Relaxed structures from a DFT study of interstitial O near the interface of SiO2 on Si(001) under 1.5% biaxial compression

They can include metastable forms and reference structures, such as a clean host or a free molecule. Learned potentials proposed many of the starting structures, and made any amorphous part.

A periodic cell (H6O70Si133, charge -2), relaxed in r2SCAN:
209
Lattice="10.7253 0 0 0 10.7253 0 0.5164 0.1638 30.357" pbc="T T T"
O 2.783 8.073 0.126
O 8.199 2.672 0.23
Si 4.37 4.036 0.62
Si 1.633 6.994 0.604
Si 3.894 9.191 0.61
Si 1.272 1.328 0.721
Si 7.152 1.528 0.79
Si 9.305 3.739 0.826
Si 7.343 7.266 0.778
Si 9.013 8.966 0.775
Si 2.787 5.314 1.839
Si 2.804 0.06 1.958
Si 8.217 5.448 1.992
Si 0.114 8.094 1.995
Si 5.5 8.098 1.961
Si 5.61 2.734 2.082
Si 8.194 10.685 2.137
Si 0.043 2.602 2.208
Si 4.166 6.655 3.276
Si 4.177 1.37 3.36
Si 1.488 4.037 3.357
Si 6.905 4.106 3.435
Si 9.591 6.699 3.416
Si 1.465 9.445 3.368
Si 6.748 9.422 3.452
Si 9.501 1.255 3.565
Si 2.833 2.704 4.741
Si 2.832 8.036 4.666
Si 8.174 8.05 4.745
Si 5.462 0.048 4.818
Si 8.184 2.703 4.816
Si 0.187 5.365 4.79
Si 5.492 5.395 4.763
Si 0.174 10.693 4.866
Si 4.17 4.037 6.137
Si 1.528 6.731 6.129
Si 6.846 6.722 6.147
Si 4.13 9.369 6.122
Si 1.506 1.367 6.162
Si 6.831 1.375 6.181
Si 9.56 4.02 6.159
Si 9.514 9.356 6.173
Si 0.161 2.693 7.547
Si 5.5 2.712 7.539
Si 2.851 5.388 7.521
Si 8.198 5.359 7.506
Si 0.155 8.027 7.522
Si 5.498 8.065 7.517
Si 2.816 10.715 7.517
Si 8.193 10.739 7.53
Si 4.155 1.347 8.872
Si 9.542 1.344 8.92
Si 6.872 4.03 8.909
Si 1.502 4.053 8.896
Si 4.193 6.712 8.925
Si 9.548 6.678 8.886
Si 1.478 9.38 8.905
Si 6.838 9.405 8.899
Si 2.832 2.692 10.247
Si 8.183 8.015 10.225
Si 8.203 2.688 10.302
Si 5.556 5.369 10.296
Si 10.894 5.374 10.288
Si 2.83 8.053 10.289
Si 10.879 10.721 10.291
Si 5.493 10.766 10.254
Si 1.525 1.348 11.639
Si 4.186 4.015 11.626
Si 9.499 9.344 11.599
Si 4.18 9.424 11.637
Si 6.804 1.37 11.662
Si 9.573 4.024 11.67
Si 1.499 6.711 11.69
Si 6.904 6.701 11.69
Si 8.093 10.632 12.934
Si 10.91 2.66 13.016
Si 2.904 5.36 13.019
Si 5.513 8.066 12.986
Si 10.851 8.081 13.02
Si 2.862 10.755 13.043
Si 5.491 2.727 13.082
Si 8.277 5.369 13.087
Si 9.459 1.234 14.196
Si 1.601 3.969 14.37
Si 6.854 4.088 14.446
Si 4.159 6.823 14.387
Si 6.824 9.335 14.45
Si 1.513 9.39 14.358
Si 4.234 1.305 14.492
Si 9.634 6.709 14.497
Si 8.144 2.523 15.602
Si 0.349 5.347 15.749
Si 2.519 7.817 15.73
Si 10.825 10.747 15.651
Si 3.072 2.82 15.834
Si 5.7 5.697 15.767
Si 8.221 8.027 15.838
Si 5.483 10.619 15.916
O 0.831 1.241 16.39
Si 9.776 3.67 16.698
Si 4.248 4.45 16.954
Si 3.791 9.311 16.98
Si 9.426 9.551 17.085
Si 7.197 1.017 17.153
O 2.502 2.482 17.349
Si 6.818 6.993 17.451
Si 0.834 2.473 17.633
O 3.117 5.402 17.657
H 2.936 10.315 17.687
O 8.312 10.635 17.656
H 9.091 4.394 17.775
Si 1.491 5.369 17.833
O 5.127 3.792 18.155
O 10.079 8.743 18.373
O 6.793 1.818 18.531
Si 5.2 8.361 18.549
O 1.037 4.002 18.574
O 1.152 6.724 18.682
O 11.031 1.47 18.835
Si 6.275 3.235 19.104
O 9.401 6.297 19.249
Si 10.546 7.436 19.22
O 7.479 4.299 19.318
Si 7.837 5.888 19.362
O 5.765 9.663 19.436
O 4.654 7.33 19.742
Si 10.632 1.287 20.354
O 5.615 3.036 20.559
O 9.028 1.136 20.665
O 10.896 7.953 20.721
O 7.529 6.31 20.933
Si 5.424 10.227 20.913
O 0.588 10.623 20.881
O 4.405 0.752 20.995
O 0.396 2.544 21.216
O 3.043 2.952 21.292
Si 4.409 7.495 21.329
Si 4.501 2.303 21.444
Si 10.705 9.302 21.569
O 6.783 10.727 21.619
O 2.885 7.105 21.698
Si 8.355 0.207 21.804
O 1.348 4.895 21.839
O 4.727 9.027 21.756
O 9.105 9.497 21.796
Si 1.597 3.282 21.951
O 5.342 6.536 22.238
Si 6.862 6.02 22.369
Si 2.189 6.003 22.639
O 6.883 4.452 22.809
O 5.042 2.487 22.978
O 0.711 9.143 23.003
O 8.592 0.863 23.268
O 3.34 5.172 23.425
O 1.502 2.739 23.476
O 7.559 6.848 23.589
Si 6.082 3.432 23.782
O 1.311 6.709 23.793
H 2.037 3.15 24.159
Si 0.609 8.095 24.211
O 9.806 7.766 24.54
O 7.081 2.499 24.643
Si 7.964 1.152 24.711
O 5.287 4.319 24.889
Si 3.856 5.046 24.932
Si 8.41 7.107 24.93
O 7.049 10.617 25.199
O 1.295 8.725 25.514
O 3.97 6.486 25.638
O 9.186 1.39 25.749
O 2.745 4.101 25.652
O 8.629 5.702 25.728
O 7.721 8.153 25.964
O 5.247 8.782 26.081
Si 6.74 9.407 26.227
H 2.836 10.561 26.303
O 0.729 2.631 26.503
Si 4.39 7.574 26.753
Si 2.067 9.398 26.752
Si 9.945 2.188 26.919
Si 2.016 3.489 26.948
Si 8.822 5.14 27.23
O 9.135 3.551 27.253
O 3.065 8.262 27.369
O 3.065 2.513 27.693
O 5.183 4.114 27.718
O 6.892 10.002 27.735
O 1.651 4.719 27.923
O 10.047 5.955 27.941
O 5.235 6.786 27.895
O 0.998 9.862 27.868
O 5.368 1.415 28.011
O 7.469 5.382 28.069
O 10.054 1.184 28.189
Si 4.527 2.754 28.328
Si 5.903 5.405 28.411
Si 6.104 0.2 28.803
Si 0.567 5.462 28.86
Si 10.786 10.652 28.91
O 1.326 6.665 29.618
O 9.727 9.607 29.551
O 5.019 10.017 29.591
H 7.592 7.195 29.698
O 7.126 0.878 29.839
O 4.426 3.013 29.922
O 10.72 4.389 29.911
O 5.699 5.282 30.021
H 2.315 2.482 30.136
O 0.918 0.434 30.174

A periodic cell (H6O70Si133, charge -2), relaxed in r2SCAN:
209
Lattice="10.7253 0 0 0 10.7253 0 0.5164 0.1638 30.357" pbc="T T T"
O 2.754 8.1 0.09
O 8.183 2.693 0.204
Si 4.323 4.044 0.644
Si 1.606 7.027 0.594
Si 3.869 9.204 0.608
Si 1.271 1.343 0.748
Si 7.136 1.558 0.785
Si 9.283 3.757 0.821
Si 7.312 7.295 0.785
Si 8.982 8.984 0.777
Si 2.735 5.338 1.833
Si 2.796 0.076 1.968
Si 8.186 5.464 1.979
Si 0.084 8.124 1.987
Si 5.468 8.126 1.96
Si 5.591 2.761 2.081
Si 8.162 10.705 2.128
Si 10.739 2.622 2.204
Si 4.122 6.685 3.268
Si 4.152 1.406 3.362
Si 1.448 4.063 3.351
Si 6.88 4.137 3.43
Si 9.55 6.733 3.404
Si 1.436 9.468 3.363
Si 6.715 9.452 3.444
Si 9.456 1.288 3.562
Si 2.797 2.739 4.731
Si 2.796 8.062 4.662
Si 8.138 8.085 4.728
Si 5.436 0.072 4.816
Si 8.146 2.741 4.814
Si 0.145 5.389 4.779
Si 5.46 5.422 4.754
Si 0.14 10.72 4.855
Si 4.141 4.06 6.13
Si 1.496 6.747 6.117
Si 6.821 6.75 6.136
Si 4.103 9.39 6.116
Si 1.478 1.393 6.152
Si 6.807 1.399 6.174
Si 9.529 4.045 6.157
Si 9.482 9.38 6.161
Si 0.131 2.723 7.532
Si 5.473 2.741 7.518
Si 2.809 5.407 7.504
Si 8.156 5.387 7.483
Si 0.129 8.059 7.496
Si 5.471 8.097 7.499
Si 2.783 10.739 7.501
Si 8.155 10.764 7.512
Si 4.129 1.375 8.858
Si 9.502 1.378 8.904
Si 1.481 4.061 8.892
Si 6.845 4.053 8.888
Si 4.152 6.745 8.903
Si 9.518 6.707 8.86
Si 1.452 9.399 8.89
Si 6.809 9.431 8.887
Si 5.46 0.062 10.245
Si 8.166 8.05 10.201
Si 2.823 2.715 10.254
Si 8.164 2.72 10.296
Si 5.515 5.395 10.261
Si 10.863 5.389 10.267
Si 2.799 8.079 10.287
Si 10.855 10.749 10.262
Si 1.509 1.353 11.62
Si 4.177 4.047 11.627
Si 6.871 6.727 11.627
Si 9.484 9.384 11.573
Si 4.146 9.451 11.639
Si 6.761 1.403 11.653
Si 9.552 4.044 11.66
Si 1.48 6.704 11.668
Si 5.517 8.102 12.948
Si 8.057 10.662 12.906
Si 10.912 2.678 12.988
Si 2.873 5.368 13.029
Si 8.213 5.398 13.033
Si 10.812 8.073 12.967
Si 5.465 2.766 13.099
Si 2.834 10.791 13.067
Si 9.447 1.259 14.149
Si 1.443 9.379 14.329
Si 1.595 3.953 14.398
Si 4.248 6.776 14.358
Si 9.54 6.755 14.428
Si 6.814 9.358 14.433
Si 4.167 1.395 14.534
Si 6.867 4.11 14.454
Si 8.241 2.61 15.594
Si 0.283 5.407 15.627
Si 10.696 10.659 15.591
Si 2.817 8.074 15.661
Si 5.726 5.68 15.819
Si 5.538 10.747 15.834
Si 8.167 8.053 15.852
Si 3.042 2.892 15.981
O 0.737 1.2 16.304
Si 9.637 4.004 16.788
Si 1.806 6.496 17.038
Si 7.189 1.151 17.093
Si 4.21 4.557 17.059
Si 3.966 9.511 17.054
Si 9.299 9.601 17.128
H 8.66 4.897 17.428
O 2.41 2.483 17.509
Si 6.845 6.986 17.499
O 2.995 5.525 17.616
Si 0.885 1.981 17.693
O 8.262 10.766 17.669
H 3.023 10.436 17.753
O 10.554 3.188 17.899
O 6.669 1.977 18.408
O 5.007 4.046 18.398
O 1.122 7.143 18.371
O 9.842 8.864 18.507
Si 5.27 8.383 18.587
O 0.577 0.957 18.901
Si 6.242 3.343 19.147
Si 10.531 7.558 19.187
O 7.519 4.328 19.348
O 9.52 6.29 19.252
Si 7.936 5.911 19.415
O 5.895 9.622 19.506
O 4.556 7.394 19.714
Si 10.807 1.102 20.426
O 5.72 2.985 20.62
O 9.199 0.995 20.688
O 11.003 7.963 20.688
O 0.574 2.525 20.976
O 7.687 6.301 21.006
Si 5.55 10.162 20.993
O 4.532 0.686 21.065
O 0.764 10.572 21.189
O 3.156 2.871 21.318
Si 4.424 7.461 21.325
Si 4.617 2.24 21.509
Si 10.829 9.193 21.712
O 6.92 10.655 21.67
O 1.469 4.838 21.774
O 2.916 7.098 21.778
O 4.849 8.949 21.813
Si 8.491 0.128 21.87
Si 1.687 3.226 21.894
O 9.23 9.414 21.919
O 5.368 6.393 22.072
Si 6.891 5.979 22.379
Si 2.273 5.914 22.665
O 6.948 4.417 22.829
O 5.141 2.428 23.037
O 0.814 8.916 23.127
O 8.703 0.861 23.292
O 1.448 2.662 23.389
O 3.443 5.079 23.407
O 7.4 6.847 23.658
Si 6.166 3.404 23.832
O 1.367 6.495 23.865
H 1.918 3.047 24.136
Si 0.597 7.841 24.302
O 9.774 7.485 24.41
Si 8.046 1.127 24.736
O 7.191 2.492 24.671
O 5.346 4.275 24.926
Si 3.907 4.994 24.945
Si 8.346 7.037 24.955
O 7.098 10.602 25.173
O 2.764 4.076 25.638
O 4.011 6.46 25.6
O 1.117 8.419 25.697
O 9.256 1.329 25.781
O 8.483 5.641 25.772
O 7.825 8.189 25.97
O 5.317 8.738 26.02
H 2.664 10.392 26.044
Si 6.786 9.405 26.224
O 0.738 2.659 26.478
Si 4.446 7.553 26.715
Si 2.01 9.278 26.74
Si 9.982 2.172 26.945
Si 2.025 3.502 26.955
O 9.125 3.508 27.254
Si 8.791 5.092 27.268
O 3.129 8.252 27.331
O 3.054 2.513 27.699
O 5.165 4.116 27.726
O 6.883 10.018 27.721
O 5.3 6.775 27.849
O 1.655 4.741 27.912
O 10.042 5.933 27.89
O 1.061 9.852 27.902
O 5.352 1.418 27.999
O 10.13 1.185 28.21
O 7.478 5.308 28.169
Si 4.516 2.753 28.344
Si 5.897 5.391 28.443
Si 6.093 0.211 28.805
Si 0.556 5.478 28.849
Si 10.829 10.636 28.941
O 9.738 9.609 29.544
O 1.3 6.696 29.594
O 5.01 10.026 29.585
H 7.534 7.225 29.708
O 7.115 0.908 29.823
O 4.414 3.011 29.932
O 10.693 4.413 29.894
O 5.624 5.31 30.035
H 2.287 2.497 30.144
O 0.945 0.415 30.208

A periodic cell (H6O70Si133, charge +1, net moment 1 μB), relaxed in r2SCAN:
209
Lattice="10.7253 0 0 0 10.7253 0 0.5164 0.1638 30.357" pbc="T T T"
O 2.771 8.079 0.128
O 8.199 2.676 0.227
Si 4.345 4.033 0.603
Si 1.616 6.998 0.567
Si 3.893 9.191 0.588
Si 1.267 1.307 0.7
Si 8.995 8.96 0.743
Si 7.149 1.529 0.758
Si 9.31 3.747 0.793
Si 7.322 7.262 0.754
Si 2.768 5.323 1.835
Si 2.809 0.066 1.952
Si 8.206 5.452 1.974
Si 0.096 8.1 1.979
Si 5.49 8.098 1.954
Si 5.601 2.735 2.066
Si 8.188 10.685 2.121
Si 0.049 2.61 2.186
Si 4.169 1.382 3.347
Si 1.471 4.05 3.345
Si 4.146 6.665 3.26
Si 1.451 9.454 3.341
Si 6.889 4.116 3.409
Si 9.572 6.71 3.396
Si 6.736 9.432 3.433
Si 9.49 1.272 3.533
Si 2.819 2.718 4.734
Si 2.815 8.049 4.663
Si 8.16 8.062 4.737
Si 5.451 0.061 4.807
Si 8.17 2.719 4.803
Si 0.166 5.378 4.778
Si 5.477 5.409 4.752
Si 0.157 10.704 4.849
Si 1.484 1.381 6.144
Si 9.54 4.041 6.144
Si 4.154 4.057 6.123
Si 1.503 6.743 6.112
Si 6.827 6.739 6.133
Si 4.113 9.391 6.106
Si 6.815 1.393 6.161
Si 9.494 9.376 6.158
Si 0.14 2.712 7.539
Si 5.485 2.732 7.531
Si 2.826 5.406 7.517
Si 8.179 5.38 7.502
Si 0.139 8.047 7.513
Si 5.477 8.088 7.509
Si 2.798 10.737 7.511
Si 8.17 10.763 7.523
Si 4.133 1.376 8.859
Si 9.51 1.377 8.908
Si 1.484 4.062 8.892
Si 6.848 4.055 8.899
Si 4.159 6.745 8.907
Si 9.531 6.702 8.875
Si 1.458 9.403 8.892
Si 6.811 9.434 8.886
Si 8.17 8.053 10.21
Si 5.458 0.067 10.254
Si 2.826 2.717 10.262
Si 8.171 2.717 10.311
Si 5.516 5.402 10.274
Si 10.872 5.386 10.285
Si 2.804 8.083 10.298
Si 10.859 10.756 10.271
Si 1.501 1.366 11.629
Si 4.171 4.061 11.635
Si 6.866 6.741 11.637
Si 9.477 9.398 11.577
Si 6.751 1.408 11.659
Si 9.547 4.052 11.674
Si 1.48 6.719 11.681
Si 4.139 9.467 11.65
Si 8.053 10.674 12.914
Si 10.903 2.68 13.016
Si 8.207 5.413 13.044
Si 5.512 8.115 12.963
Si 10.808 8.089 12.979
Si 2.827 0.081 13.082
Si 5.454 2.772 13.109
Si 2.874 5.38 13.05
Si 9.427 1.269 14.165
Si 1.431 9.403 14.339
Si 1.585 3.97 14.408
Si 4.242 6.797 14.368
Si 9.523 6.782 14.428
Si 6.804 9.381 14.435
Si 4.151 1.412 14.541
Si 6.848 4.13 14.452
Si 8.219 2.628 15.603
Si 0.266 5.428 15.625
Si 10.693 10.691 15.616
Si 2.808 8.097 15.673
Si 5.71 5.689 15.838
Si 5.517 10.757 15.843
Si 8.159 8.08 15.866
Si 3.02 2.898 16.006
O 0.709 1.271 16.277
Si 9.614 4.032 16.791
Si 1.78 6.523 17.048
Si 7.158 1.174 17.107
Si 4.191 4.567 17.086
Si 3.948 9.53 17.078
Si 9.293 9.629 17.157
H 8.623 4.945 17.378
O 2.387 2.494 17.521
Si 6.832 7.007 17.513
O 2.964 5.537 17.59
O 8.243 10.793 17.649
Si 0.852 2.007 17.703
H 2.993 10.475 17.726
O 10.538 3.233 17.895
O 6.624 1.995 18.401
O 4.99 4.068 18.411
O 1.101 7.179 18.362
O 9.822 8.877 18.515
Si 5.257 8.405 18.615
O 0.508 0.952 18.863
Si 6.225 3.36 19.167
O 9.508 6.3 19.222
Si 10.515 7.572 19.206
O 7.516 4.335 19.306
Si 7.934 5.911 19.424
O 5.889 9.645 19.504
O 4.555 7.396 19.711
Si 10.794 1.103 20.418
O 5.722 3.008 20.637
O 9.191 1.006 20.696
O 10.988 7.964 20.697
O 0.596 2.531 20.913
O 7.675 6.299 20.996
Si 5.546 10.177 21.006
O 4.537 0.705 21.059
O 0.767 10.57 21.156
O 3.162 2.89 21.319
Si 4.416 7.464 21.333
Si 4.615 2.253 21.526
Si 10.834 9.206 21.721
O 6.922 10.654 21.677
O 1.457 4.843 21.762
O 2.907 7.095 21.763
O 4.837 8.957 21.803
Si 8.49 0.137 21.885
Si 1.679 3.23 21.873
O 9.237 9.427 21.929
O 5.369 6.401 22.07
Si 6.888 5.977 22.383
Si 2.264 5.913 22.656
O 6.95 4.416 22.828
O 5.146 2.43 23.049
O 0.834 8.93 23.124
O 8.702 0.873 23.303
O 1.412 2.648 23.355
O 3.44 5.08 23.394
O 7.416 6.849 23.646
Si 6.172 3.408 23.84
O 1.368 6.501 23.859
H 1.891 3.013 24.105
Si 0.611 7.852 24.297
O 9.785 7.509 24.411
Si 8.035 1.126 24.744
O 7.191 2.498 24.691
O 5.352 4.291 24.926
Si 3.903 4.99 24.929
Si 8.362 7.037 24.942
O 7.086 10.597 25.167
O 2.772 4.05 25.619
O 3.989 6.446 25.612
O 1.136 8.425 25.695
O 9.235 1.305 25.811
O 8.509 5.635 25.757
O 7.823 8.172 25.967
O 5.313 8.726 26.017
H 2.681 10.405 26.064
Si 6.785 9.388 26.201
O 0.742 2.629 26.47
Si 4.44 7.543 26.71
Si 2.028 9.278 26.736
Si 9.985 2.16 26.943
Si 2.031 3.476 26.925
Si 8.802 5.086 27.247
O 9.147 3.505 27.272
O 3.138 8.252 27.35
O 3.057 2.494 27.694
O 5.174 4.101 27.73
O 6.892 9.994 27.71
O 1.666 4.715 27.895
O 10.044 5.93 27.899
O 5.294 6.768 27.856
O 1.079 9.839 27.918
O 5.364 1.409 28.013
O 10.145 1.188 28.234
O 7.49 5.307 28.157
Si 4.516 2.741 28.327
Si 5.91 5.384 28.414
Si 6.11 0.19 28.778
Si 0.571 5.459 28.814
Si 10.827 10.617 28.924
O 9.728 9.581 29.525
O 1.321 6.669 29.584
O 5.034 10.008 29.585
H 7.555 7.196 29.679
O 7.136 0.865 29.822
O 4.398 3.001 29.928
O 10.729 4.404 29.894
O 5.656 5.296 30.026
H 2.272 2.427 30.063
O 0.903 0.352 30.253

A periodic cell (H6O70Si133, charge -1, net moment 1 μB), relaxed in r2SCAN:
209
Lattice="10.7253 0 0 0 10.7253 0 0.5164 0.1638 30.357" pbc="T T T"
O 2.781 8.067 0.129
O 8.197 2.665 0.232
Si 4.37 4.03 0.619
Si 1.633 6.987 0.603
Si 3.894 9.185 0.607
Si 1.271 1.315 0.721
Si 7.151 1.521 0.788
Si 9.305 3.731 0.822
Si 7.339 7.256 0.775
Si 9.008 8.957 0.772
Si 2.785 5.308 1.838
Si 2.803 0.051 1.959
Si 8.215 5.439 1.988
Si 0.11 8.087 1.993
Si 5.497 8.09 1.958
Si 5.608 2.725 2.081
Si 8.191 10.676 2.135
Si 0.041 2.592 2.206
Si 4.162 6.647 3.274
Si 4.175 1.362 3.357
Si 1.485 4.029 3.352
Si 6.903 4.098 3.431
Si 9.586 6.691 3.411
Si 1.461 9.436 3.366
Si 6.744 9.413 3.448
Si 9.498 1.246 3.562
Si 2.828 2.695 4.736
Si 2.826 8.025 4.665
Si 8.169 8.04 4.739
Si 5.458 0.038 4.813
Si 8.179 2.694 4.812
Si 0.181 5.354 4.783
Si 5.488 5.386 4.758
Si 0.169 10.684 4.862
Si 4.166 4.027 6.13
Si 1.52 6.717 6.124
Si 6.841 6.713 6.141
Si 4.124 9.36 6.116
Si 1.502 1.358 6.156
Si 6.825 1.365 6.175
Si 9.555 4.011 6.153
Si 9.507 9.347 6.167
Si 0.154 2.682 7.539
Si 5.494 2.701 7.532
Si 8.192 5.349 7.498
Si 2.844 5.374 7.514
Si 0.147 8.017 7.512
Si 5.492 8.056 7.508
Si 2.81 10.706 7.509
Si 8.184 10.729 7.523
Si 4.149 1.336 8.865
Si 9.533 1.336 8.911
Si 1.496 4.035 8.891
Si 6.865 4.02 8.9
Si 4.184 6.703 8.912
Si 9.541 6.669 8.878
Si 1.47 9.371 8.894
Si 6.827 9.396 8.891
Si 2.826 2.673 10.244
Si 8.175 8.007 10.212
Si 8.195 2.679 10.293
Si 5.543 5.359 10.28
Si 10.886 5.359 10.277
Si 2.821 8.043 10.275
Si 10.868 10.709 10.278
Si 5.485 10.757 10.251
Si 1.51 1.328 11.633
Si 4.181 4.003 11.614
Si 9.483 9.341 11.586
Si 4.163 9.412 11.63
Si 6.798 1.362 11.655
Si 9.566 4.014 11.66
Si 1.493 6.699 11.673
Si 6.895 6.688 11.667
Si 8.085 10.629 12.932
Si 10.901 2.646 13.006
Si 2.879 5.332 13.002
Si 10.819 8.049 12.993
Si 5.52 8.07 12.964
Si 2.854 10.744 13.045
Si 5.484 2.721 13.072
Si 8.261 5.36 13.066
Si 9.449 1.234 14.194
Si 4.222 6.737 14.343
Si 1.422 9.402 14.334
Si 1.586 3.949 14.366
Si 6.856 4.077 14.435
Si 6.813 9.331 14.445
Si 4.214 1.315 14.484
Si 9.596 6.707 14.481
Si 8.146 2.53 15.598
Si 2.738 7.998 15.595
Si 0.304 5.33 15.711
Si 10.794 10.767 15.679
Si 3.073 2.828 15.843
Si 5.738 5.674 15.786
Si 8.212 8.041 15.841
Si 5.484 10.647 15.89
O 0.852 1.242 16.393
Si 9.776 3.666 16.724
Si 4.239 4.47 16.955
Si 7.174 1.047 17.148
Si 3.841 9.388 17.064
Si 9.39 9.577 17.102
O 2.517 2.485 17.363
Si 6.83 7.002 17.463
Si 0.85 2.482 17.637
O 3.094 5.485 17.551
H 2.908 10.355 17.71
O 8.273 10.658 17.662
H 9.093 4.39 17.797
Si 1.476 5.42 17.783
O 5.057 3.86 18.22
O 10.036 8.77 18.386
O 6.733 1.863 18.497
O 1.051 4.051 18.527
O 1.136 6.793 18.594
Si 5.233 8.361 18.596
O 11.035 1.498 18.84
Si 6.237 3.27 19.117
O 9.411 6.3 19.242
Si 10.536 7.461 19.213
O 7.462 4.317 19.295
Si 7.846 5.897 19.38
O 5.794 9.667 19.462
O 4.663 7.332 19.762
Si 10.642 1.3 20.366
O 5.625 3.043 20.581
O 9.039 1.146 20.672
O 10.918 7.965 20.702
O 7.543 6.307 20.945
Si 5.442 10.236 20.943
O 0.602 10.631 20.873
O 4.421 0.758 21.001
O 0.411 2.561 21.214
O 3.051 2.953 21.299
Si 4.42 7.498 21.358
Si 4.508 2.307 21.467
Si 10.722 9.308 21.567
O 6.801 10.738 21.638
O 2.897 7.107 21.712
Si 8.376 0.212 21.818
O 1.362 4.902 21.847
O 4.741 9.031 21.771
O 9.121 9.5 21.782
Si 1.609 3.289 21.968
O 5.362 6.539 22.252
Si 6.88 6.019 22.389
Si 2.201 6.005 22.659
O 6.895 4.45 22.818
O 5.05 2.487 22.995
O 0.726 9.139 22.995
O 8.62 0.858 23.281
O 3.354 5.171 23.436
O 1.507 2.736 23.484
O 7.588 6.851 23.593
Si 6.096 3.43 23.799
O 1.32 6.714 23.805
H 2.03 3.142 24.181
Si 0.625 8.106 24.22
O 7.097 2.493 24.646
O 9.822 7.783 24.556
Si 7.977 1.143 24.723
O 5.302 4.321 24.901
Si 3.865 5.039 24.947
Si 8.43 7.111 24.943
O 7.055 10.608 25.194
O 1.323 8.752 25.505
O 2.754 4.087 25.654
O 8.645 5.702 25.731
O 3.97 6.479 25.651
O 9.191 1.377 25.766
O 7.727 8.149 25.971
O 5.25 8.774 26.08
Si 6.742 9.402 26.228
H 2.854 10.577 26.339
O 0.731 2.626 26.503
Si 4.393 7.572 26.761
Si 2.08 9.408 26.763
Si 9.951 2.184 26.93
Si 2.017 3.482 26.952
Si 8.825 5.136 27.235
O 9.14 3.547 27.258
O 3.069 8.263 27.377
O 3.062 2.506 27.701
O 5.176 4.113 27.724
O 6.892 10 27.734
O 1.651 4.717 27.92
O 5.237 6.786 27.905
O 0.996 9.855 27.872
O 5.369 1.414 28.014
O 10.044 5.953 27.952
O 7.468 5.376 28.066
O 10.064 1.187 28.205
Si 4.525 2.75 28.331
Si 5.903 5.402 28.414
Si 6.102 0.196 28.802
Si 0.568 5.456 28.861
Si 10.786 10.644 28.915
O 1.327 6.658 29.621
O 9.721 9.6 29.551
O 5.017 10.013 29.591
H 7.588 7.187 29.696
O 7.124 0.868 29.843
O 4.423 3.006 29.927
O 10.726 4.38 29.914
O 5.703 5.275 30.026
H 2.312 2.467 30.134
O 0.917 0.411 30.189
